Relaxed structures from a DFT study of interstitial Li at the antiphase boundary on (110) in GaSb (F-43m)

They can include metastable forms, forms that only their symmetry keeps from distorting, and reference structures, such as a clean host or a free molecule. Many lattices were held, and may come from another functional. Learned potentials proposed many of the starting structures, and made any amorphous part.

A periodic cell with the fault and a point defect at one site (64 Ga, 1 Li and 64 Sb atoms, charge +1), relaxed in r2SCAN:
129
Lattice="8.673 -6.1327 0 8.673 6.1327 0 0 0 34.7238" pbc="T T T"
Ga 6.496 -3.035 1.042
Ga 10.856 -3.035 1.041
Sb 4.337 -1.494 1.044
Sb 13.015 -1.495 1.044
Sb 8.676 -1.446 0.995
Ga 6.515 3.106 1.058
Ga 10.838 3.107 1.058
Sb 8.676 4.648 1.051
Ga 8.674 -6.12 3.236
Li 8.673 -3.014 3.247
Ga 4.409 -0.018 3.235
Ga 12.938 -0.019 3.234
Ga 8.674 0.054 3.235
Sb 2.231 1.533 3.24
Sb 15.117 1.532 3.239
Sb 6.512 1.588 3.238
Sb 10.836 1.588 3.238
Ga 6.489 -3.009 5.421
Ga 10.855 -3.009 5.422
Sb 4.332 -1.473 5.436
Sb 13.011 -1.472 5.436
Ga 6.51 3.134 5.402
Ga 10.833 3.134 5.402
Sb 8.672 4.668 5.43
Sb 8.672 -1.428 5.482
Sb 2.161 1.491 7.518
Sb 6.491 1.513 7.514
Sb 10.847 1.513 7.514
Sb 15.178 1.492 7.518
Ga 4.335 -0.055 7.705
Ga 13.003 -0.053 7.705
Ga 8.669 6.07 7.705
Ga 8.669 -0.006 7.778
Ga 4.33 -1.475 9.676
Ga 8.667 -1.496 9.695
Ga 13.004 -1.474 9.676
Ga 8.667 4.652 9.677
Sb 6.494 -3.033 9.851
Sb 10.841 -3.033 9.851
Sb 6.496 3.107 9.856
Sb 10.838 3.106 9.856
Sb 4.329 -0.063 11.933
Sb 8.666 -0.061 11.938
Sb 13.002 -0.063 11.933
Sb 8.666 6.069 11.931
Ga 2.16 1.461 11.963
Ga 6.496 1.463 11.963
Ga 10.835 1.463 11.963
Ga 15.17 1.461 11.963
Sb 6.498 -3.109 14.105
Sb 10.834 -3.109 14.105
Ga 4.33 -1.579 14.112
Ga 8.666 -1.579 14.115
Ga 13.003 -1.579 14.112
Sb 6.499 3.024 14.105
Sb 10.835 3.024 14.106
Ga 8.667 4.554 14.111
Sb 4.331 -0.044 16.272
Sb 8.667 -0.044 16.274
Sb 13.004 -0.045 16.272
Ga 2.162 1.485 16.272
Ga 6.499 1.486 16.273
Ga 10.835 1.485 16.273
Ga 15.172 1.485 16.272
Sb 8.667 6.088 16.272
Sb 6.501 -3.111 18.433
Sb 10.838 -3.111 18.433
Ga 4.333 -1.581 18.438
Ga 8.669 -1.582 18.439
Ga 13.006 -1.581 18.438
Sb 6.501 3.022 18.433
Sb 10.837 3.022 18.433
Ga 8.669 4.552 18.438
Sb 4.334 -0.042 20.6
Sb 8.671 -0.042 20.6
Sb 13.007 -0.042 20.6
Ga 2.167 1.488 20.599
Ga 6.503 1.488 20.599
Ga 10.839 1.488 20.598
Ga 15.176 1.488 20.599
Sb 8.671 6.091 20.6
Ga 4.337 -1.604 22.746
Ga 8.674 -1.604 22.746
Ga 13.01 -1.603 22.747
Ga 8.673 4.53 22.747
Sb 6.506 -3.128 22.773
Sb 10.842 -3.128 22.773
Sb 6.505 3.005 22.772
Sb 10.841 3.005 22.772
Sb 8.676 -6.093 24.85
Sb 4.34 0.039 24.849
Sb 8.676 0.04 24.848
Sb 13.013 0.039 24.85
Ga 6.508 -4.545 25.031
Ga 10.845 -4.546 25.031
Ga 6.508 1.588 25.03
Ga 10.845 1.588 25.03
Ga 6.51 -3.114 26.996
Ga 10.847 -3.115 26.995
Ga 6.511 3.02 26.994
Ga 10.846 3.019 26.994
Sb 4.342 -1.565 27.183
Sb 8.679 -1.565 27.18
Sb 13.015 -1.565 27.183
Sb 8.678 4.569 27.183
Ga 8.678 -6.055 29.282
Sb 6.51 -4.531 29.261
Sb 10.846 -4.531 29.261
Ga 4.342 0.078 29.278
Ga 8.679 0.079 29.275
Ga 13.014 0.078 29.279
Sb 6.51 1.602 29.259
Sb 10.847 1.602 29.259
Ga 6.504 -3.02 31.433
Ga 10.854 -3.02 31.433
Sb 4.343 -1.482 31.434
Sb 8.679 -1.496 31.421
Sb 13.015 -1.483 31.434
Ga 6.509 3.118 31.426
Ga 10.85 3.119 31.426
Sb 8.679 4.645 31.433
Ga 8.678 0.098 33.527
Ga 8.677 -6.094 33.597
Sb 6.513 -4.56 33.604
Sb 10.842 -4.56 33.604
Ga 4.341 0.045 33.598
Ga 13.014 0.045 33.597
Sb 6.497 1.593 33.607
Sb 10.859 1.594 33.607

A periodic cell with the fault and a point defect at one site (64 Ga, 1 Li and 64 Sb atoms, charge +1), relaxed in r2SCAN:
129
Lattice="8.673 -6.1327 0 8.673 6.1327 0 0 0 34.7238" pbc="T T T"
Ga 6.498 -3.02 1.092
Ga 10.849 -3.02 1.092
Sb 4.337 -1.482 1.087
Sb 8.673 -1.497 1.101
Sb 13.009 -1.482 1.087
Ga 6.503 3.122 1.1
Ga 10.843 3.122 1.1
Sb 8.673 4.648 1.088
Ga 8.676 -6.08 3.256
Sb 6.507 -4.55 3.254
Sb 10.844 -4.55 3.255
Ga 4.34 0.053 3.257
Ga 8.676 0.053 3.263
Ga 13.011 0.053 3.257
Sb 6.507 1.583 3.256
Sb 10.844 1.584 3.256
Ga 6.508 -2.985 5.406
Ga 10.845 -2.985 5.406
Sb 4.34 -1.461 5.427
Sb 8.676 -1.462 5.43
Sb 13.013 -1.461 5.427
Ga 6.508 3.148 5.406
Ga 10.844 3.148 5.406
Sb 8.676 4.673 5.427
Sb 2.175 1.506 7.504
Sb 6.511 1.507 7.504
Sb 10.848 1.507 7.504
Sb 15.184 1.506 7.504
Ga 4.343 -0.043 7.69
Ga 8.68 -0.041 7.691
Ga 13.016 -0.043 7.69
Ga 8.68 6.09 7.69
Ga 4.343 -1.473 9.655
Ga 8.679 -1.473 9.655
Ga 13.015 -1.473 9.655
Ga 8.679 4.66 9.655
Sb 6.511 -3.023 9.837
Sb 10.847 -3.023 9.837
Sb 6.511 3.111 9.837
Sb 10.847 3.111 9.837
Sb 4.341 -0.059 11.915
Sb 8.678 -0.059 11.914
Sb 13.014 -0.059 11.915
Ga 2.173 1.465 11.937
Ga 6.509 1.465 11.936
Ga 10.846 1.465 11.936
Ga 15.182 1.465 11.937
Sb 8.677 6.074 11.915
Sb 6.509 -3.109 14.086
Sb 10.846 -3.109 14.086
Ga 4.341 -1.578 14.087
Ga 8.678 -1.58 14.085
Ga 13.014 -1.578 14.087
Sb 6.509 3.025 14.085
Sb 10.845 3.025 14.085
Ga 8.677 4.555 14.087
Ga 2.17 1.485 16.247
Ga 6.507 1.485 16.245
Ga 10.843 1.485 16.245
Ga 15.179 1.485 16.248
Sb 4.339 -0.045 16.253
Sb 8.675 -0.045 16.25
Sb 13.011 -0.044 16.253
Sb 8.675 6.088 16.253
Sb 6.505 -3.112 18.415
Sb 10.842 -3.112 18.415
Ga 4.337 -1.582 18.412
Ga 8.673 -1.583 18.407
Ga 13.01 -1.582 18.412
Sb 6.506 3.022 18.411
Sb 10.841 3.022 18.411
Ga 8.673 4.552 18.414
Sb 4.335 -0.044 20.581
Sb 8.672 -0.042 20.574
Sb 13.008 -0.043 20.58
Ga 2.168 1.488 20.577
Ga 6.502 1.487 20.57
Ga 10.842 1.488 20.57
Ga 15.176 1.488 20.577
Sb 8.672 6.09 20.583
Ga 4.335 -1.6 22.726
Ga 8.67 -1.621 22.703
Ga 13.005 -1.599 22.726
Sb 6.498 3.006 22.748
Sb 10.842 3.006 22.749
Ga 8.67 4.525 22.722
Sb 6.497 -3.134 22.762
Sb 10.843 -3.134 22.761
Sb 8.668 -6.108 24.836
Sb 4.331 0.033 24.842
Sb 13.006 0.033 24.842
Sb 8.668 0.081 24.767
Ga 6.508 -4.556 25.017
Ga 10.829 -4.556 25.016
Ga 6.483 1.604 25.011
Ga 10.854 1.604 25.012
Ga 6.501 -3.133 26.989
Ga 10.836 -3.134 26.988
Ga 6.508 3.002 26.997
Ga 10.83 3.003 26.997
Sb 8.669 -1.508 27.103
Sb 4.332 -1.58 27.173
Sb 13.005 -1.582 27.171
Sb 8.668 4.564 27.177
Ga 8.667 -6.103 29.303
Ga 4.408 0.006 29.299
Ga 12.924 0.002 29.298
Ga 8.668 0.073 29.295
Sb 2.226 1.544 29.277
Sb 15.104 1.54 29.277
Sb 6.508 1.607 29.275
Sb 10.828 1.608 29.276
Li 8.655 -3.073 29.361
Ga 6.486 -3.04 31.485
Ga 10.849 -3.04 31.485
Sb 4.329 -1.497 31.474
Sb 13.008 -1.498 31.475
Sb 8.669 -1.443 31.527
Ga 6.506 3.102 31.468
Ga 10.831 3.102 31.468
Sb 8.669 4.642 31.472
Ga 8.671 -6.095 33.648
Sb 6.506 -4.562 33.647
Sb 10.836 -4.562 33.648
Ga 4.335 0.042 33.647
Ga 13.007 0.042 33.646
Sb 6.489 1.593 33.646
Sb 10.852 1.592 33.646
Ga 8.67 0.098 33.722

A periodic cell with the fault and a point defect at one site (64 Ga, 1 Li and 64 Sb atoms, charge +1), relaxed in r2SCAN:
129
Lattice="8.673 -6.1327 0 8.673 6.1327 0 0 0 34.7238" pbc="T T T"
Ga 6.507 -3.017 1.089
Ga 10.843 -3.016 1.095
Sb 4.339 -1.488 1.082
Sb 8.675 -1.487 1.084
Sb 13.011 -1.487 1.084
Ga 6.505 3.115 1.089
Ga 10.842 3.117 1.084
Sb 8.674 4.645 1.082
Ga 8.673 -6.083 3.25
Sb 6.506 -4.553 3.25
Ga 4.338 0.049 3.25
Sb 6.505 1.58 3.249
Sb 10.842 1.581 3.246
Sb 10.842 -4.554 3.253
Ga 8.674 0.051 3.251
Ga 13.01 0.051 3.251
Ga 6.505 -2.989 5.398
Ga 10.841 -2.989 5.4
Sb 4.337 -1.466 5.421
Sb 8.673 -1.466 5.421
Sb 13.01 -1.466 5.421
Ga 6.505 3.143 5.398
Ga 10.842 3.143 5.396
Sb 8.673 4.666 5.421
Sb 2.168 1.5 7.499
Sb 6.505 1.5 7.497
Sb 10.841 1.501 7.496
Sb 15.178 1.5 7.497
Ga 4.336 -0.048 7.681
Ga 8.673 -0.048 7.681
Ga 13.009 -0.048 7.681
Ga 8.673 6.085 7.681
Ga 4.336 -1.479 9.645
Ga 8.673 -1.479 9.645
Ga 13.009 -1.479 9.645
Ga 8.673 4.653 9.645
Sb 6.505 -3.028 9.83
Sb 10.841 -3.028 9.831
Sb 6.504 3.104 9.83
Sb 10.841 3.104 9.828
Sb 4.336 -0.063 11.907
Sb 8.673 -0.063 11.907
Sb 13.009 -0.064 11.906
Ga 2.168 1.46 11.931
Ga 6.504 1.46 11.928
Ga 10.841 1.46 11.927
Ga 15.177 1.46 11.928
Sb 8.673 6.069 11.907
Sb 6.503 -3.11 14.078
Sb 10.84 -3.111 14.081
Ga 4.335 -1.58 14.078
Ga 8.672 -1.581 14.077
Ga 13.008 -1.581 14.077
Sb 6.504 3.022 14.078
Sb 10.84 3.023 14.076
Ga 8.671 4.553 14.078
Sb 4.336 -0.045 16.247
Sb 8.672 -0.046 16.245
Sb 13.008 -0.046 16.245
Ga 2.167 1.484 16.242
Ga 6.504 1.485 16.238
Ga 10.84 1.484 16.234
Ga 15.175 1.485 16.238
Sb 8.671 6.088 16.247
Sb 6.502 -3.11 18.406
Sb 10.84 -3.112 18.413
Ga 4.335 -1.579 18.406
Ga 8.672 -1.583 18.403
Ga 13.008 -1.583 18.403
Sb 6.505 3.023 18.406
Sb 10.84 3.024 18.399
Ga 8.672 4.554 18.406
Ga 10.841 1.48 20.547
Sb 4.335 -0.04 20.579
Sb 8.671 -0.043 20.572
Sb 13.01 -0.042 20.571
Ga 2.168 1.494 20.578
Ga 6.504 1.488 20.563
Ga 15.178 1.489 20.563
Sb 8.673 6.093 20.579
Sb 6.504 -3.127 22.744
Ga 4.343 -1.591 22.727
Ga 8.669 -1.603 22.713
Ga 13.013 -1.603 22.712
Sb 6.505 3.005 22.744
Sb 10.841 3.019 22.712
Ga 8.666 4.543 22.727
Sb 10.841 -3.125 22.771
Sb 8.59 0.05 24.819
Sb 13.093 0.05 24.819
Sb 8.686 -6.109 24.854
Sb 4.325 0.024 24.853
Ga 6.567 -4.502 25.017
Ga 10.842 -4.541 25.033
Ga 6.443 1.631 25.016
Ga 10.842 1.669 24.974
Li 10.841 -0.762 26.044
Ga 6.441 -3.175 27.034
Ga 6.57 2.959 27.033
Ga 10.843 2.998 27.021
Ga 10.842 -3.209 27.078
Sb 4.325 -1.565 27.201
Sb 8.588 -1.594 27.235
Sb 13.096 -1.594 27.235
Sb 8.687 4.567 27.201
Ga 8.667 -6.081 29.326
Sb 10.843 -4.558 29.341
Sb 6.507 -4.544 29.309
Ga 4.346 0.052 29.326
Ga 8.669 0.063 29.341
Ga 13.016 0.062 29.341
Sb 6.506 1.589 29.309
Sb 10.843 1.584 29.283
Ga 6.506 -3.024 31.488
Ga 10.843 -3.018 31.505
Sb 4.337 -1.497 31.475
Sb 8.674 -1.495 31.483
Sb 13.012 -1.495 31.483
Ga 6.507 3.109 31.488
Ga 10.843 3.103 31.474
Sb 8.676 4.636 31.475
Ga 8.675 -6.088 33.646
Sb 6.507 -4.557 33.646
Ga 4.338 0.044 33.646
Sb 6.505 1.576 33.646
Sb 10.843 1.577 33.64
Sb 10.843 -4.558 33.654
Ga 8.675 0.048 33.651
Ga 13.011 0.048 33.65

A periodic cell with the fault and a point defect at one site (64 Ga, 1 Li and 64 Sb atoms, charge +1), relaxed in r2SCAN:
129
Lattice="8.673 -6.1327 0 8.673 6.1327 0 0 0 34.7238" pbc="T T T"
Ga 6.509 -3.002 1.036
Ga 10.831 -3.002 1.036
Sb 4.333 -1.481 1.045
Sb 8.67 -1.471 1.038
Sb 13.008 -1.48 1.045
Ga 6.49 3.104 1.042
Ga 10.85 3.104 1.042
Sb 8.67 4.624 0.999
Ga 8.672 6.129 3.145
Sb 6.501 -4.543 3.217
Sb 10.845 -4.542 3.216
Ga 4.344 0.048 3.206
Ga 8.672 0.04 3.207
Ga 13.001 0.049 3.206
Sb 6.508 1.585 3.224
Sb 10.836 1.585 3.224
Li 8.699 -4.565 5.432
Ga 6.441 -2.954 5.387
Ga 10.916 -2.949 5.386
Sb 8.676 -1.456 5.409
Sb 4.307 -1.428 5.406
Sb 13.049 -1.426 5.406
Ga 6.502 3.129 5.38
Ga 10.852 3.128 5.381
Sb 8.677 4.66 5.397
Sb 2.197 1.515 7.515
Sb 6.517 1.513 7.495
Sb 10.842 1.512 7.495
Sb 15.164 1.514 7.514
Ga 4.365 -0.057 7.695
Ga 8.68 -0.05 7.691
Ga 12.995 -0.055 7.696
Ga 8.679 6.051 7.724
Ga 4.343 -1.471 9.669
Ga 8.679 -1.457 9.668
Ga 13.018 -1.47 9.67
Ga 8.681 4.637 9.698
Sb 6.506 3.103 9.839
Sb 10.855 3.102 9.84
Sb 6.519 -3.014 9.851
Sb 10.841 -3.012 9.851
Sb 4.346 -0.057 11.924
Sb 8.681 -0.053 11.928
Sb 13.016 -0.056 11.925
Sb 8.681 6.08 11.929
Ga 2.179 1.469 11.954
Ga 6.513 1.47 11.955
Ga 10.849 1.47 11.956
Ga 15.183 1.469 11.954
Sb 6.511 -3.103 14.097
Sb 10.848 -3.103 14.097
Ga 4.343 -1.572 14.106
Ga 8.68 -1.573 14.107
Ga 13.017 -1.573 14.106
Sb 6.511 3.03 14.097
Sb 10.849 3.03 14.097
Ga 8.68 4.559 14.107
Sb 4.341 -0.04 16.266
Sb 8.677 -0.04 16.267
Sb 13.013 -0.04 16.266
Ga 2.172 1.49 16.265
Ga 6.509 1.49 16.265
Ga 10.845 1.49 16.265
Ga 15.181 1.49 16.265
Sb 8.677 6.094 16.266
Sb 6.508 -3.107 18.426
Sb 10.844 -3.108 18.426
Ga 4.34 -1.578 18.432
Ga 8.676 -1.578 18.433
Ga 13.013 -1.578 18.431
Sb 6.508 3.025 18.426
Sb 10.844 3.025 18.426
Ga 8.676 4.555 18.432
Sb 4.337 -0.04 20.594
Sb 8.673 -0.041 20.596
Sb 13.01 -0.04 20.594
Ga 2.168 1.49 20.593
Ga 6.505 1.49 20.593
Ga 10.841 1.49 20.592
Ga 15.178 1.49 20.592
Sb 8.673 6.092 20.594
Ga 4.332 -1.603 22.742
Ga 8.669 -1.602 22.745
Ga 13.005 -1.602 22.743
Ga 8.669 4.531 22.744
Sb 6.501 -3.127 22.766
Sb 10.837 -3.126 22.767
Sb 6.5 3.007 22.767
Sb 10.837 3.006 22.766
Sb 8.666 -6.091 24.845
Sb 4.329 0.041 24.844
Sb 8.665 0.042 24.846
Sb 13.003 0.042 24.845
Ga 6.498 -4.542 25.027
Ga 10.835 -4.542 25.028
Ga 6.497 1.591 25.027
Ga 10.834 1.59 25.027
Ga 6.495 -3.111 26.993
Ga 10.832 -3.111 26.993
Ga 6.495 3.022 26.993
Ga 10.831 3.022 26.992
Sb 4.327 -1.562 27.178
Sb 8.663 -1.561 27.18
Sb 13 -1.561 27.179
Sb 8.663 4.572 27.178
Ga 8.663 -6.051 29.276
Sb 6.494 -4.527 29.258
Sb 10.832 -4.527 29.258
Ga 4.327 0.081 29.277
Ga 8.663 0.08 29.28
Ga 12.999 0.081 29.278
Sb 6.495 1.605 29.257
Sb 10.831 1.606 29.256
Ga 6.494 -3.011 31.429
Ga 10.832 -3.011 31.431
Sb 4.326 -1.48 31.43
Sb 8.664 -1.482 31.432
Sb 13.001 -1.48 31.431
Ga 6.494 3.121 31.428
Ga 10.832 3.121 31.427
Sb 8.663 4.651 31.427
Ga 8.666 -6.066 33.577
Sb 6.495 -4.544 33.605
Sb 10.839 -4.545 33.605
Ga 4.331 0.051 33.593
Ga 8.667 0.059 33.587
Ga 13.003 0.051 33.593
Sb 6.497 1.584 33.598
Sb 10.838 1.585 33.598

A periodic cell with the fault and a point defect at one site (64 Ga, 1 Li and 64 Sb atoms, charge +1), relaxed in r2SCAN:
129
Lattice="8.673 -6.1327 0 8.673 6.1327 0 0 0 34.7238" pbc="T T T"
Ga 10.85 -3.081 0.988
Ga 6.506 -3.029 1.048
Sb 8.679 -1.486 1.049
Sb 13.025 -1.486 1.049
Ga 6.524 3.102 1.05
Ga 10.85 3.101 1.043
Sb 4.342 -1.491 1.057
Sb 8.686 4.642 1.057
Ga 8.682 -6.113 3.235
Sb 10.851 -4.567 3.24
Sb 6.555 -4.528 3.239
Li 10.875 -1.496 3.235
Ga 4.348 0.021 3.234
Ga 8.62 0.081 3.236
Ga 13.09 0.087 3.235
Sb 6.48 1.601 3.239
Sb 10.852 1.589 3.239
Ga 6.509 -2.998 5.41
Sb 4.345 -1.468 5.423
Sb 8.685 -1.467 5.432
Sb 13.023 -1.468 5.43
Ga 6.524 3.132 5.408
Ga 10.854 3.128 5.418
Sb 8.688 4.663 5.424
Ga 10.853 -3.062 5.482
Sb 6.519 1.499 7.51
Sb 10.854 1.503 7.52
Sb 15.188 1.5 7.509
Sb 2.18 1.458 7.559
Ga 4.369 -0.074 7.703
Ga 8.692 -0.047 7.711
Ga 13.016 -0.049 7.709
Ga 8.663 6.058 7.703
Ga 4.353 -1.487 9.679
Ga 8.68 -1.485 9.673
Ga 13.028 -1.485 9.673
Ga 8.682 4.646 9.68
Sb 6.518 -3.04 9.853
Sb 10.854 -3.027 9.862
Sb 6.518 3.092 9.853
Sb 10.854 3.102 9.856
Sb 4.348 -0.071 11.933
Sb 8.685 -0.071 11.931
Sb 13.021 -0.07 11.93
Sb 8.685 6.063 11.933
Ga 2.18 1.455 11.965
Ga 6.516 1.452 11.963
Ga 10.853 1.455 11.96
Ga 15.19 1.453 11.963
Sb 6.514 -3.118 14.105
Sb 10.851 -3.118 14.107
Ga 4.345 -1.588 14.111
Ga 8.682 -1.588 14.11
Ga 13.019 -1.587 14.11
Sb 6.515 3.015 14.104
Sb 10.851 3.013 14.105
Ga 8.683 4.544 14.111
Sb 4.344 -0.055 16.272
Sb 8.681 -0.055 16.272
Sb 13.018 -0.055 16.272
Ga 2.176 1.474 16.272
Ga 6.513 1.474 16.271
Ga 10.849 1.474 16.271
Ga 15.186 1.475 16.271
Sb 8.681 6.078 16.272
Sb 6.511 -3.122 18.433
Sb 10.848 -3.122 18.433
Ga 4.343 -1.592 18.438
Ga 8.68 -1.592 18.438
Ga 13.016 -1.593 18.438
Sb 6.511 3.01 18.432
Sb 10.848 3.011 18.432
Ga 8.679 4.54 18.438
Sb 4.342 -0.053 20.6
Sb 8.679 -0.053 20.6
Sb 13.015 -0.053 20.6
Ga 2.174 1.477 20.598
Ga 6.51 1.477 20.598
Ga 10.847 1.478 20.598
Ga 15.184 1.478 20.598
Sb 8.678 6.079 20.6
Ga 4.34 -1.614 22.748
Ga 8.677 -1.614 22.748
Ga 13.014 -1.614 22.748
Ga 8.677 4.519 22.748
Sb 6.509 -3.138 22.772
Sb 10.846 -3.137 22.771
Sb 6.509 2.995 22.772
Sb 10.846 2.995 22.772
Sb 8.677 -6.101 24.849
Sb 4.34 0.032 24.85
Sb 8.677 0.031 24.85
Sb 13.014 0.031 24.85
Ga 6.509 -4.552 25.031
Ga 10.845 -4.552 25.03
Ga 6.508 1.58 25.031
Ga 10.845 1.58 25.031
Ga 6.51 -3.12 26.995
Ga 10.847 -3.12 26.994
Ga 6.51 3.013 26.995
Ga 10.846 3.011 26.995
Sb 4.341 -1.571 27.184
Sb 8.678 -1.571 27.185
Sb 13.015 -1.571 27.185
Sb 8.678 4.562 27.184
Ga 8.677 -6.062 29.281
Sb 6.511 -4.537 29.26
Sb 10.847 -4.538 29.258
Ga 4.343 0.071 29.281
Ga 8.678 0.072 29.282
Ga 13.016 0.071 29.283
Sb 6.51 1.596 29.26
Sb 10.847 1.595 29.26
Ga 6.511 -3.027 31.431
Ga 10.85 -3.012 31.419
Sb 4.346 -1.493 31.433
Sb 8.677 -1.49 31.438
Sb 13.022 -1.49 31.439
Ga 6.513 3.105 31.432
Ga 10.849 3.114 31.426
Sb 8.678 4.64 31.433
Ga 8.669 -6.104 33.601
Sb 6.514 -4.556 33.609
Sb 10.851 -4.586 33.566
Ga 4.359 0.028 33.601
Ga 8.689 0.052 33.593
Ga 13.012 0.053 33.593
Sb 6.514 1.576 33.609
Sb 10.85 1.584 33.601

A periodic cell with the fault and a point defect at one site (64 Ga, 1 Li and 64 Sb atoms, charge +1), relaxed in r2SCAN:
129
Lattice="8.673 -6.1327 0 8.673 6.1327 0 0 0 34.7238" pbc="T T T"
Ga 6.514 -3.002 1.088
Ga 10.836 -3 1.09
Sb 4.339 -1.478 1.073
Sb 8.675 -1.47 1.08
Sb 13.012 -1.478 1.073
Ga 6.492 3.105 1.081
Ga 10.858 3.105 1.081
Sb 8.675 4.621 1.118
Sb 6.503 -4.544 3.243
Sb 10.847 -4.544 3.244
Sb 6.504 1.586 3.25
Sb 10.846 1.585 3.25
Ga 8.675 -6.066 3.262
Ga 4.339 0.052 3.25
Ga 8.675 0.06 3.254
Ga 13.011 0.051 3.25
Ga 6.505 -2.982 5.4
Ga 10.843 -2.981 5.4
Sb 4.337 -1.457 5.422
Sb 8.674 -1.458 5.421
Sb 13.011 -1.457 5.422
Ga 6.505 3.151 5.402
Ga 10.843 3.151 5.402
Sb 8.674 4.675 5.424
Sb 2.169 1.511 7.498
Sb 6.506 1.511 7.499
Sb 10.841 1.511 7.499
Sb 15.178 1.511 7.498
Ga 4.338 -0.037 7.686
Ga 8.674 -0.039 7.686
Ga 13.01 -0.037 7.686
Ga 8.674 6.095 7.688
Ga 4.336 -1.466 9.651
Ga 8.673 -1.467 9.652
Ga 13.01 -1.467 9.652
Ga 8.673 4.666 9.653
Sb 6.504 -3.017 9.831
Sb 10.841 -3.016 9.831
Sb 6.505 3.116 9.832
Sb 10.841 3.116 9.831
Sb 4.335 -0.052 11.91
Sb 8.671 -0.052 11.911
Sb 13.008 -0.053 11.911
Ga 2.167 1.472 11.933
Ga 6.503 1.472 11.933
Ga 10.84 1.472 11.934
Ga 15.176 1.472 11.933
Sb 8.671 6.081 11.911
Sb 6.503 -3.102 14.082
Sb 10.839 -3.102 14.082
Ga 4.335 -1.571 14.084
Ga 8.671 -1.571 14.084
Ga 13.008 -1.571 14.084
Sb 6.503 3.031 14.081
Sb 10.839 3.031 14.081
Ga 8.671 4.562 14.084
Sb 4.334 -0.039 16.25
Sb 8.67 -0.039 16.25
Sb 13.006 -0.039 16.25
Ga 2.166 1.491 16.244
Ga 6.502 1.491 16.243
Ga 10.839 1.491 16.243
Ga 15.175 1.491 16.244
Sb 8.671 6.094 16.249
Sb 6.502 -3.107 18.41
Sb 10.839 -3.107 18.411
Ga 4.334 -1.577 18.41
Ga 8.67 -1.578 18.41
Ga 13.007 -1.577 18.41
Sb 6.502 3.026 18.409
Sb 10.839 3.026 18.41
Ga 8.67 4.556 18.409
Sb 4.334 -0.039 20.578
Sb 8.67 -0.041 20.577
Sb 13.006 -0.039 20.578
Ga 2.166 1.491 20.573
Ga 6.503 1.491 20.57
Ga 10.837 1.491 20.57
Ga 15.175 1.491 20.572
Sb 8.671 6.094 20.576
Ga 4.334 -1.603 22.72
Ga 8.671 -1.601 22.722
Ga 13.007 -1.602 22.719
Sb 6.502 3.007 22.749
Sb 10.838 3.007 22.75
Ga 8.67 4.532 22.717
Sb 6.502 -3.127 22.753
Sb 10.839 -3.126 22.753
Sb 8.671 -6.084 24.821
Sb 4.335 0.036 24.83
Sb 8.671 0.046 24.827
Sb 13.007 0.035 24.83
Ga 6.497 -4.542 25.01
Ga 10.845 -4.542 25.011
Ga 6.499 1.59 25.003
Ga 10.843 1.589 25.004
Ga 6.51 -3.106 26.974
Ga 10.833 -3.106 26.973
Ga 6.484 3.002 26.981
Ga 10.862 3.001 26.981
Sb 8.673 4.535 27.125
Sb 4.338 -1.558 27.173
Sb 8.672 -1.554 27.163
Sb 13.007 -1.559 27.173
Ga 8.673 -6.116 29.202
Sb 6.504 -4.526 29.251
Sb 10.844 -4.524 29.254
Ga 4.345 0.074 29.276
Ga 8.673 0.069 29.266
Ga 13.001 0.075 29.273
Sb 6.509 1.605 29.26
Sb 10.838 1.605 29.259
Ga 6.447 -2.979 31.447
Ga 10.915 -2.971 31.45
Sb 4.305 -1.459 31.445
Sb 8.678 -1.469 31.445
Sb 13.053 -1.453 31.445
Ga 6.508 3.095 31.447
Ga 10.846 3.095 31.447
Sb 8.677 4.642 31.443
Li 8.704 -4.562 31.463
Sb 6.504 -4.543 33.635
Sb 10.85 -4.543 33.636
Ga 4.349 0.045 33.631
Ga 8.675 0.046 33.638
Ga 13.003 0.048 33.634
Sb 6.51 1.586 33.625
Sb 10.84 1.586 33.626
Ga 8.676 6.126 33.698
